Relaxed structures: P63/mmc Sr(0001) on Fd-3m HfMo2(100)

9 cells of Sr(0001) on 5 of HfMo2(100), with [1-100] along [001]; the film is strained by +1.8% and −2.1% in the plane and +0.0% along its normal. The learned potential PET-MAD placed the film on the substrate, for up to three pairs of terminations. DFT then relaxed up to 6 Å on each side of the interface, with the rest of the substrate held and the rest of the film rigid, and the same atoms of each slab alone.

The interface (Hf35Mo70Sr36), relaxed in r2SCAN+rVV10:
141
Lattice="5.3282 5.3282 0 -15.9847 10.6565 0 0 0 38.4" pbc="T T F"
Hf 0.024 2.668 6.76
Hf -10.633 7.996 6.76
Hf -5.304 7.996 6.76
Hf 0.024 7.996 6.76
Hf -10.633 13.325 6.76
Mo -2.657 4.07 7.504
Mo 2.671 4.07 7.504
Mo -7.994 6.585 7.503
Mo -2.666 6.585 7.503
Mo 2.662 6.585 7.503
Mo -13.313 9.398 7.504
Mo -7.985 9.398 7.504
Mo -2.657 9.398 7.504
Mo -13.322 11.913 7.503
Mo -7.994 11.913 7.503
Hf -5.319 5.331 8.428
Hf 0.009 5.331 8.428
Hf -15.976 10.659 8.428
Hf -10.647 10.659 8.428
Hf -5.319 10.659 8.428
Mo -3.992 2.664 9.348
Mo -1.323 2.664 9.342
Mo 1.336 2.664 9.348
Mo -11.98 7.992 9.342
Mo -9.321 7.992 9.348
Mo -6.651 7.992 9.342
Mo -3.992 7.992 9.348
Mo -1.323 7.992 9.342
Mo -11.98 13.32 9.342
Mo -9.321 13.321 9.348
Hf -7.989 5.329 10.264
Hf -2.661 5.329 10.264
Hf 2.667 5.329 10.264
Hf -13.318 10.658 10.264
Hf -7.989 10.658 10.264
Mo 0.001 1.327 11.203
Mo -5.327 3.995 11.202
Mo 0.001 3.995 11.202
Mo -5.327 6.656 11.203
Mo 0.001 6.656 11.203
Mo -10.656 9.323 11.202
Mo -5.327 9.323 11.202
Mo -10.655 11.984 11.203
Mo -5.327 11.984 11.203
Mo -10.656 14.652 11.202
Hf -2.664 2.664 12.136
Hf 2.664 2.664 12.136
Hf -7.992 7.992 12.136
Hf -2.664 7.992 12.136
Hf -7.992 13.321 12.136
Mo -6.66 5.328 13.078
Mo -3.996 5.328 13.078
Mo -1.332 5.328 13.078
Mo 1.332 5.328 13.078
Mo 3.996 5.328 13.078
Mo -14.653 10.656 13.078
Mo -11.989 10.656 13.078
Mo -9.324 10.656 13.078
Mo -6.66 10.656 13.078
Mo -3.996 10.656 13.078
Hf 0 2.663 14.015
Hf -10.658 7.992 14.016
Hf -5.33 7.99 14.007
Hf 0.003 7.997 14.013
Hf -10.657 13.321 14.008
Mo -2.655 3.992 14.958
Mo 2.66 3.993 14.96
Mo -7.995 6.661 14.971
Mo -2.659 6.667 14.956
Mo 2.661 6.671 14.961
Mo -13.319 9.32 14.972
Mo -7.996 9.318 14.961
Mo -2.662 9.323 14.962
Mo -13.326 11.991 14.967
Mo -7.993 11.992 14.96
Hf -5.327 5.327 15.861
Hf 0.006 5.339 15.861
Hf 5.328 5.327 15.86
Hf -5.324 10.646 15.861
Hf -10.665 10.662 15.86
Mo -3.975 2.677 16.885
Mo -1.337 2.67 16.879
Mo 1.333 2.668 16.889
Mo -9.326 7.985 16.889
Mo -6.694 7.986 16.857
Mo -3.953 7.978 16.863
Mo -1.33 7.996 16.883
Mo -12.035 13.332 16.864
Mo -9.296 13.314 16.861
Mo -6.666 13.315 16.889
Hf -2.646 5.346 17.699
Hf 2.663 5.342 17.711
Hf -7.995 10.648 17.699
Hf -2.648 10.634 17.785
Hf -13.336 10.663 17.79
Mo -0.014 1.134 18.578
Mo -5.274 4.165 18.598
Mo -0.037 4.227 18.595
Mo -5.33 6.567 18.613
Mo -5.314 9.396 18.614
Mo -10.682 9.54 18.576
Mo -5.316 11.759 18.586
Mo -10.684 11.906 18.619
Mo -10.672 14.733 18.616
Mo 0.088 6.493 18.664
Sr -2.541 2.775 20.331
Sr 2.458 3.005 20.34
Sr -2.503 7.664 20.318
Sr -8.119 8.189 20.291
Sr -7.917 13.059 20.288
Sr -5.643 5.438 21.617
Sr -4.991 10.384 21.649
Sr -15.674 10.504 21.625
Sr -11.116 10.787 21.649
Sr 0.857 6.454 23.722
Sr -0.29 2.369 24.751
Sr -3.169 5.274 24.837
Sr -10.181 7.391 24.794
Sr -8.812 11.389 24.816
Sr -12.134 14.119 24.841
Sr -6.128 8.205 24.881
Sr -2.111 9.409 24.918
Sr -13.295 10.124 24.995
Sr -2.611 2.933 28.362
Sr 1.533 4.117 28.362
Sr -5.571 5.894 28.362
Sr -1.427 7.078 28.362
Sr -8.531 8.854 28.362
Sr -4.387 10.038 28.362
Sr -15.636 10.63 28.362
Sr -11.492 11.814 28.362
Sr -7.347 12.998 28.362
Sr -0.18 2.416 31.808
Sr -3.14 5.376 31.808
Sr 1.004 6.56 31.808
Sr -10.244 7.152 31.808
Sr -6.1 8.336 31.808
Sr -1.956 9.52 31.808
Sr -13.204 10.112 31.808
Sr -9.06 11.296 31.808
Sr -12.02 14.256 31.808

The strained slab of P63/mmc Sr(0001) alone (Sr36), relaxed in r2SCAN+rVV10:
36
Lattice="5.3282 5.3282 0 -15.9847 10.6565 0 0 0 24" pbc="T T F"
Sr -2.565 2.916 6.798
Sr 1.579 4.1 6.798
Sr -5.525 5.876 6.798
Sr -1.381 7.06 6.798
Sr -8.485 8.836 6.798
Sr -4.341 10.02 6.798
Sr -15.59 10.612 6.798
Sr -11.445 11.796 6.798
Sr -7.301 12.98 6.798
Sr -0.144 2.382 10.24
Sr -3.104 5.343 10.24
Sr 1.04 6.527 10.24
Sr -10.209 7.119 10.24
Sr -6.064 8.303 10.24
Sr -1.92 9.487 10.24
Sr -13.169 10.079 10.24
Sr -9.025 11.263 10.24
Sr -11.985 14.223 10.24
Sr -2.623 2.859 13.756
Sr 1.521 4.043 13.756
Sr -5.583 5.819 13.756
Sr -1.439 7.003 13.756
Sr -8.543 8.779 13.756
Sr -4.399 9.963 13.756
Sr -15.648 10.555 13.756
Sr -11.503 11.739 13.756
Sr -7.359 12.923 13.756
Sr -0.192 2.341 17.202
Sr -3.152 5.301 17.202
Sr 0.993 6.485 17.202
Sr -10.256 7.077 17.202
Sr -6.112 8.261 17.202
Sr -1.968 9.445 17.202
Sr -13.216 10.037 17.202
Sr -9.072 11.221 17.202
Sr -12.032 14.181 17.202

The interface (Hf35Mo70Sr36), relaxed in r2SCAN+rVV10:
141
Lattice="5.3282 5.3282 0 -15.9847 10.6565 0 0 0 38.4" pbc="T T F"
Mo -2.656 4.164 6.898
Mo 2.672 4.164 6.898
Mo -7.984 6.458 6.918
Mo -2.656 6.458 6.918
Mo 2.673 6.458 6.918
Mo -13.312 9.493 6.898
Mo -7.984 9.493 6.898
Mo -2.656 9.493 6.898
Mo -13.312 11.786 6.918
Mo -7.984 11.786 6.918
Hf -5.318 5.33 7.772
Hf 0.011 5.33 7.772
Hf -15.974 10.658 7.772
Hf -10.646 10.658 7.772
Hf -5.318 10.658 7.772
Mo -3.995 2.67 8.629
Mo -1.319 2.666 8.631
Mo 1.333 2.67 8.629
Mo -11.976 7.994 8.631
Mo -9.324 7.999 8.629
Mo -6.648 7.994 8.631
Mo -3.995 7.999 8.629
Mo -1.319 7.994 8.631
Mo -11.976 13.322 8.631
Mo -9.324 13.327 8.629
Hf -7.987 5.327 9.615
Hf -2.658 5.327 9.615
Hf 2.67 5.327 9.615
Hf -13.315 10.655 9.615
Hf -7.987 10.655 9.615
Mo 0.003 1.328 10.507
Mo -5.325 3.996 10.513
Mo 0.003 3.996 10.513
Mo -5.325 6.657 10.507
Mo 0.003 6.657 10.507
Mo -10.654 9.324 10.513
Mo -5.325 9.324 10.513
Mo -10.653 11.985 10.507
Mo -5.325 11.985 10.507
Mo -10.654 14.652 10.513
Hf -2.664 2.665 11.456
Hf 2.665 2.665 11.456
Hf -7.992 7.994 11.456
Hf -2.664 7.994 11.456
Hf -7.992 13.322 11.456
Mo -6.66 5.328 12.392
Mo -3.996 5.328 12.392
Mo -1.332 5.328 12.392
Mo 1.332 5.328 12.392
Mo 3.996 5.328 12.392
Mo -14.653 10.656 12.392
Mo -11.989 10.656 12.392
Mo -9.324 10.656 12.392
Mo -6.66 10.656 12.392
Mo -3.996 10.656 12.392
Hf 0 2.664 13.334
Hf -10.656 7.992 13.334
Hf -5.328 7.992 13.334
Hf 0 7.992 13.334
Hf -10.656 13.321 13.334
Mo -2.665 3.998 14.275
Mo 2.665 4.005 14.262
Mo -2.671 6.648 14.265
Mo -7.997 6.665 14.259
Mo 2.657 6.668 14.274
Mo -13.316 9.318 14.277
Mo -7.985 9.341 14.262
Mo -2.659 9.319 14.262
Mo -13.323 11.981 14.262
Mo -7.992 11.993 14.276
Hf -0.003 0.001 15.227
Hf -5.339 5.335 15.22
Hf -0.005 5.318 15.231
Hf -10.657 10.672 15.232
Hf -5.32 10.652 15.218
Mo 1.317 2.651 16.118
Mo -9.375 8.002 16.135
Mo -6.677 8.003 16.128
Mo -3.978 7.984 16.132
Mo -1.281 7.986 16.147
Mo -11.98 13.339 16.119
Mo -1.36 2.654 16.152
Mo -11.937 7.999 16.188
Mo 1.276 7.992 16.178
Mo -9.305 13.335 16.153
Hf -7.994 5.33 17.006
Hf 2.649 5.329 17.03
Hf -13.315 10.664 17.035
Hf -2.682 5.329 17.06
Hf -7.98 10.66 17.055
Mo -0.04 1.288 18.104
Mo 0.006 3.904 18.091
Mo -5.367 4.236 18.102
Mo 0.057 6.418 18.09
Mo -5.426 6.727 18.084
Mo -5.235 9.264 18.079
Mo -10.744 9.569 18.072
Mo -5.322 11.758 18.095
Mo -10.674 12.089 18.104
Mo -10.635 14.706 18.105
Hf -8.244 8.002 18.637
Hf -2.873 2.703 18.741
Hf 2.654 2.671 18.664
Hf -2.433 7.989 18.66
Hf -7.832 13.283 18.751
Sr 3.269 5.227 20.739
Sr -7.987 5.363 20.693
Sr -13.964 10.783 20.752
Sr -3.975 5.984 20.932
Sr -6.725 10.009 20.895
Sr -0.449 3.626 21.174
Sr -10.299 12.418 21.223
Sr 0.011 7.619 21.284
Sr -10.706 8.371 21.253
Sr -4.326 8.926 24.423
Sr 1.695 3.015 24.499
Sr -2.594 1.862 24.561
Sr -8.453 7.741 24.571
Sr -7.377 11.915 24.606
Sr -10.28 14.934 24.64
Sr -5.588 4.771 24.734
Sr -1.436 5.908 24.742
Sr -11.485 10.669 24.783
Sr -0.861 3.566 28.186
Sr 3.283 4.75 28.186
Sr -7.965 5.342 28.186
Sr -3.821 6.526 28.186
Sr 0.323 7.71 28.186
Sr -10.925 8.302 28.186
Sr -6.781 9.486 28.186
Sr -13.886 11.262 28.186
Sr -9.741 12.446 28.186
Sr -2.574 1.864 31.631
Sr 1.571 3.048 31.631
Sr -5.534 4.824 31.631
Sr -1.39 6.008 31.631
Sr -8.494 7.784 31.631
Sr -4.35 8.968 31.631
Sr -11.454 10.744 31.631
Sr -7.31 11.928 31.631
Sr -10.27 14.889 31.631

The interface (Hf35Mo70Sr36), relaxed in r2SCAN+rVV10:
141
Lattice="5.3282 5.3282 0 -15.9847 10.6565 0 0 0 38.4" pbc="T T F"
Mo -7.998 6.685 6.853
Mo -2.67 6.685 6.853
Mo 2.658 6.685 6.853
Mo -13.327 12.013 6.853
Mo -7.998 12.013 6.853
Hf 0.003 0.067 7.622
Hf -5.325 5.395 7.622
Hf 0.003 5.395 7.622
Hf -10.653 10.723 7.622
Hf -5.325 10.723 7.622
Mo -1.339 2.65 8.362
Mo 1.343 2.651 8.366
Mo -9.313 7.979 8.366
Mo -6.668 7.978 8.362
Mo -3.985 7.979 8.366
Mo -1.339 7.978 8.362
Mo 1.343 7.979 8.366
Mo -11.996 13.306 8.362
Mo -9.313 13.307 8.366
Mo -6.668 13.306 8.362
Hf -7.989 5.337 9.335
Hf -2.661 5.337 9.335
Hf 2.667 5.337 9.335
Hf -13.318 10.665 9.335
Hf -7.989 10.665 9.335
Mo -5.326 3.992 10.224
Mo 0.002 3.992 10.224
Mo -10.654 9.32 10.224
Mo -5.326 9.32 10.224
Mo -10.654 14.649 10.224
Mo 0.002 1.338 10.295
Mo -5.327 6.666 10.295
Mo 0.002 6.666 10.295
Mo -10.655 11.994 10.295
Mo -5.327 11.994 10.295
Hf -2.665 2.675 11.204
Hf 2.663 2.675 11.204
Hf -7.993 8.004 11.204
Hf -2.665 8.004 11.204
Hf -7.993 13.332 11.204
Mo -6.66 5.328 12.13
Mo -3.996 5.328 12.13
Mo -1.332 5.328 12.13
Mo 1.332 5.328 12.13
Mo 3.996 5.328 12.13
Mo -14.653 10.656 12.13
Mo -11.989 10.656 12.13
Mo -9.324 10.656 12.13
Mo -6.66 10.656 12.13
Mo -3.996 10.656 12.13
Hf 0 2.664 13.072
Hf -10.656 7.992 13.072
Hf -5.328 7.992 13.072
Hf 0 7.992 13.072
Hf -10.656 13.321 13.072
Mo -2.68 3.982 14.011
Mo 2.656 3.986 14.019
Mo -2.673 6.649 14.011
Mo -7.991 6.668 13.993
Mo 2.665 6.651 14.031
Mo -13.316 9.326 14.012
Mo -7.991 9.331 13.995
Mo -2.662 9.31 13.986
Mo -13.312 11.986 14.033
Mo -7.984 11.991 14.017
Hf -5.336 5.324 14.943
Hf -0.023 5.312 14.963
Hf 5.317 5.316 14.973
Hf -10.651 10.641 14.974
Hf -5.317 10.662 14.956
Mo 1.295 2.653 15.874
Mo -11.958 7.986 15.92
Mo -9.314 7.987 15.864
Mo -6.618 8.012 15.862
Mo -4.007 8.018 15.88
Mo -1.351 7.97 15.907
Mo 1.253 7.978 15.86
Mo -9.34 13.296 15.866
Mo -1.353 2.651 15.952
Mo -11.972 13.3 15.952
Hf -8 5.343 16.711
Hf -2.719 5.315 16.78
Hf 2.618 5.316 16.826
Hf -13.311 10.623 16.815
Hf -7.934 10.653 16.791
Mo -5.455 4.043 17.832
Mo -5.375 6.705 17.799
Mo -10.626 14.63 17.841
Mo 0.011 1.342 17.873
Mo -0.027 3.966 17.875
Mo -0.084 6.659 17.866
Mo -10.578 9.202 17.883
Mo -5.19 9.46 17.851
Mo -10.613 11.926 17.887
Mo -5.153 11.939 17.885
Hf -2.8 2.643 18.538
Hf -7.836 8.007 18.52
Hf -7.949 13.275 18.524
Hf -2.71 8.065 18.629
Hf -13.302 13.318 18.555
Mo -3.919 5.319 19.254
Mo -7.52 5.385 19.324
Mo -9.112 10.635 19.317
Mo -14.556 10.653 19.337
Mo 1.321 5.343 19.369
Sr -12.015 10.278 20.917
Sr -6.467 10.842 20.888
Sr -1.534 5.059 21.031
Sr 3.793 5.657 20.977
Sr 0.014 8.464 21.104
Sr -5.261 7.302 21.187
Sr -10.065 13.314 21.181
Sr -9.239 7.94 21.448
Sr 1.214 2.611 21.462
Sr -2.861 9.676 23.923
Sr -14.139 10.205 24.605
Sr -3.991 5.409 24.716
Sr 0.191 6.475 24.692
Sr -9.924 11.172 24.651
Sr -1.146 2.449 24.792
Sr 3.198 3.566 24.812
Sr -5.941 12.497 24.82
Sr -6.936 8.378 24.875
Sr 1.355 1.869 28.242
Sr -1.605 4.829 28.242
Sr 2.539 6.013 28.242
Sr -8.71 6.605 28.242
Sr -4.565 7.789 28.242
Sr -0.421 8.973 28.242
Sr -11.67 9.565 28.242
Sr -7.526 10.749 28.242
Sr -10.486 13.709 28.242
Sr -1.087 2.397 31.688
Sr 3.057 3.582 31.688
Sr -4.048 5.358 31.688
Sr 0.097 6.542 31.688
Sr -7.008 8.318 31.688
Sr -2.864 9.502 31.688
Sr -14.112 10.094 31.688
Sr -9.968 11.278 31.688
Sr -5.824 12.462 31.688
